Relaxed surfaces of CMn2Ge (P63/mmc)

Miller indices refer to the conventional cell with roughly a = 3.0 Å, c = 11.8 Å. A slab's termination, or an adsorbate's site, needn't be the most stable one. Unless it was free, the lattice is the bulk crystal's, which may come from another functional.

A (10-10) slab (8 C, 8 Ge and 16 Mn atoms), relaxed in r2SCAN:
32
Lattice="2.958 0 0 0 11.8436 0 0 0 25.3809" pbc="T T F"
Ge 1.479 8.882 7.149
Mn 0 6.91 8.005
Mn 0 10.852 8.007
C 1.479 0.025 8.814
C 1.479 5.894 8.815
Mn 0 1.019 9.695
Mn 0 4.902 9.697
Ge 0 8.882 9.684
Ge 1.479 2.96 10.358
Mn 1.479 6.964 10.575
Mn 1.479 10.8 10.576
C 0 5.963 11.445
C 0 11.801 11.445
Mn 1.479 1.022 12.222
Mn 1.479 4.9 12.223
Ge 1.479 8.882 12.373
Ge 0 2.96 13.008
Mn 0 6.944 13.158
Mn 0 10.822 13.158
C 1.479 0.041 13.936
C 1.479 5.879 13.936
Mn 0 1.043 14.806
Mn 0 4.879 14.805
Ge 0 8.882 15.023
Ge 1.479 2.96 15.697
Mn 1.479 6.941 15.686
Mn 1.479 10.824 15.684
C 0 5.947 16.567
C 0 11.816 16.566
Mn 1.479 0.988 17.376
Mn 1.479 4.93 17.374
Ge 0 2.96 18.232

A (10-11) slab (10 C, 10 Ge and 20 Mn atoms, net moment 1.4 μB), relaxed in r2SCAN with the first 15 atoms held:
40
Lattice="2.958 0 0 1.479 12.1175 0 0 0 27.6434" pbc="T T F"
Mn 1.479 11.321 11.75
C 1.479 4.163 11.949
Mn 2.958 9.123 12.148
Mn 2.958 2.974 12.565
Ge 1.479 0.908 12.992
C 1.479 9.951 13.201
Ge 2.958 6.877 13.409
Mn 1.479 4.811 13.836
Mn 2.958 10.78 14.253
C 2.958 3.622 14.452
Mn 1.479 8.581 14.652
Mn 1.479 2.432 15.069
Ge 2.958 0.367 15.496
C 2.958 9.41 15.704
Ge 1.479 6.335 15.913
Mn 2.958 10.195 7.268
Ge 2.958 7.861 8.085
C 1.479 11.099 8.259
Mn 1.479 5.821 8.804
Mn 2.958 11.769 9.312
C 2.958 4.643 9.393
Mn 1.479 9.595 9.649
Mn 1.479 3.515 10.057
Ge 2.958 1.469 10.297
C 2.958 10.47 10.701
Ge 1.479 7.418 10.855
Mn 2.958 5.348 11.327
Mn 2.958 4.276 16.327
Mn 1.479 10.224 16.735
C 1.479 3.09 16.909
Mn 2.958 8.021 17.222
Mn 2.958 1.945 17.568
Ge 2.958 11.976 18.024
C 1.479 8.875 18.231
Ge 2.958 5.862 18.486
Mn 1.479 3.829 18.814
Mn 2.958 9.724 19.234
C 2.958 2.676 19.486
Mn 1.479 1.504 20.071
Ge 1.479 11.486 20.488

A (10-12) slab (10 C, 10 Ge and 20 Mn atoms), relaxed in r2SCAN:
40
Lattice="2.958 0 0 0 12.9043 0 0 0 26.0718" pbc="T T F"
Mn 0 9.061 7.192
Ge 0 6.645 7.69
Mn 1.479 4.501 7.937
C 0 3.25 8.281
C 1.479 9.792 8.31
Ge 0 12.821 8.613
Mn 1.479 1.995 8.74
Mn 0 10.414 9.421
Mn 1.479 8.165 9.501
Ge 1.479 5.762 10.233
Mn 0 3.639 10.306
C 1.479 2.39 10.745
C 0 8.79 10.658
Ge 1.479 11.917 10.938
Mn 0 1.104 11.063
Mn 0 7.205 11.849
Mn 1.479 9.457 11.839
Mn 1.479 2.649 12.683
Ge 0 4.765 12.657
C 0 1.361 13.03
C 1.479 7.813 13.031
Mn 1.479 0.072 13.378
Ge 0 10.861 13.404
Mn 1.479 6.17 14.223
Mn 0 8.421 14.212
Mn 0 1.618 14.998
Ge 1.479 3.709 15.122
C 1.479 0.332 15.315
C 0 6.837 15.403
Ge 1.479 9.864 15.828
Mn 0 11.987 15.755
Mn 0 5.211 16.64
Mn 1.479 7.461 16.56
Mn 1.479 0.727 17.321
Ge 0 2.805 17.447
C 1.479 5.833 17.751
C 0 12.376 17.78
Mn 1.479 11.125 18.123
Ge 0 8.982 18.372
Mn 0 6.565 18.868

A (20-21) slab (16 C, 16 Ge and 32 Mn atoms, net moment 1.1 μB), relaxed in r2SCAN with the first 28 atoms held:
64
Lattice="2.958 0 0 1.479 23.8254 0 0 0 26.1703" pbc="T T F"
Mn 1.479 22.065 10.96
Ge 1.479 8.189 11.177
C 2.958 17.112 11.284
Ge 2.958 2.209 11.39
Mn 1.479 12.159 11.607
Mn 2.958 6.179 11.819
C 2.958 22.999 11.92
Mn 1.479 15.993 12.022
Mn 2.958 10.014 12.234
Ge 1.479 19.964 12.451
C 1.479 5.061 12.557
Ge 2.958 13.984 12.663
Mn 2.958 0.108 12.88
Mn 2.958 17.954 13.092
C 1.479 10.949 13.194
Mn 2.958 3.943 13.295
Mn 2.958 21.789 13.507
Ge 2.958 7.913 13.724
C 1.479 16.836 13.83
Ge 1.479 1.934 13.937
Mn 2.958 11.883 14.154
Mn 1.479 5.904 14.366
C 1.479 22.724 14.467
Mn 2.958 15.718 14.568
Mn 1.479 9.739 14.781
Ge 2.958 19.688 14.998
C 2.958 4.786 15.104
Ge 1.479 13.709 15.21
Mn 2.958 10.548 7.265
Ge 1.479 20.518 7.367
Mn 2.958 18.445 7.995
C 1.479 11.556 8.155
Ge 2.958 8.322 8.348
Mn 2.958 22.41 8.43
C 1.479 17.328 8.682
Mn 2.958 12.334 9.13
Mn 1.479 6.367 9.275
C 1.479 23.347 9.34
Mn 2.958 16.248 9.452
Mn 1.479 10.209 9.702
Ge 1.479 14.242 9.946
Ge 2.958 20.239 9.86
C 2.958 5.256 9.978
Mn 1.479 0.409 10.335
Mn 1.479 18.205 10.538
C 2.958 11.196 10.653
Mn 1.479 4.2 10.767
Mn 2.958 23.63 15.431
Mn 1.479 17.71 15.645
C 2.958 10.642 15.732
Mn 1.479 3.712 15.861
Mn 1.479 21.474 16.07
Ge 1.479 7.727 16.323
C 2.958 16.623 16.426
Ge 2.958 1.672 16.521
Mn 1.479 11.566 16.674
Mn 2.958 5.73 16.895
Mn 1.479 15.514 17.104
C 2.958 22.385 17.06
C 1.479 4.643 17.687
Ge 2.958 13.444 17.727
Mn 1.479 23.337 17.95
Mn 2.958 3.529 18.374
Ge 1.479 1.431 18.985

A (20-23) slab (18 C, 18 Ge and 36 Mn atoms, net moment 0.4 μB), relaxed in r2SCAN with the first 25 atoms held:
72
Lattice="2.958 0 0 1.479 24.9028 0 0 0 26.4775" pbc="T T F"
C 1.479 16.108 11.506
Ge 1.479 6.604 12.013
Mn 2.958 14.862 11.999
Mn 1.479 23.249 12.027
C 2.958 9.684 12.115
Mn 2.958 4.506 12.23
Ge 1.479 12.764 12.216
Mn 2.958 21.022 12.202
C 1.479 3.261 12.724
Mn 2.958 2.016 13.218
Mn 1.479 10.403 13.246
Ge 2.958 18.661 13.232
C 1.479 21.74 13.333
Mn 2.958 8.175 13.421
Mn 1.479 16.563 13.449
Ge 2.958 24.82 13.435
C 2.958 15.317 13.942
Mn 1.479 14.072 14.436
Ge 2.958 5.814 14.45
Mn 2.958 22.459 14.464
C 1.479 8.894 14.552
Mn 1.479 20.232 14.639
Mn 1.479 3.716 14.667
Ge 2.958 11.974 14.653
C 2.958 2.47 15.161
Ge 1.479 8.093 7.149
Mn 2.958 5.923 7.352
Mn 2.958 22.462 7.405
C 1.479 4.7 7.81
Ge 2.958 20.098 8.127
Mn 2.958 3.475 8.364
Ge 1.479 1.397 8.464
C 1.479 23.28 8.464
Mn 2.958 9.726 8.572
Mn 1.479 17.984 8.553
C 2.958 16.762 8.996
Mn 2.958 23.997 9.515
Ge 2.958 7.361 9.55
Mn 1.479 15.549 9.554
C 1.479 10.474 9.657
Ge 2.958 13.495 9.695
Mn 1.479 5.239 9.788
Mn 1.479 21.768 9.794
C 2.958 4.038 10.334
Mn 2.958 11.218 10.746
Ge 1.479 19.431 10.738
Mn 1.479 2.799 10.789
Ge 2.958 0.713 10.897
C 2.958 22.492 10.896
Mn 1.479 8.977 11.009
Mn 2.958 17.318 10.977
Mn 1.479 1.258 15.683
Mn 2.958 9.623 15.656
Mn 2.958 15.77 15.829
C 2.958 20.977 15.767
Mn 1.479 7.384 15.913
Ge 1.479 17.845 15.86
Ge 1.479 24.046 15.921
C 1.479 14.661 16.406
Mn 2.958 13.388 16.89
Mn 1.479 21.761 16.895
Ge 1.479 5.086 16.966
C 2.958 8.09 16.969
Mn 2.958 19.562 17.031
Mn 2.958 3.016 17.102
Ge 1.479 11.26 17.304
C 1.479 1.808 17.663
Mn 1.479 8.901 18.036
Mn 2.958 0.58 18.122
C 1.479 20.131 18.14
Ge 2.958 23.363 18.615
Mn 2.958 20.957 19.201
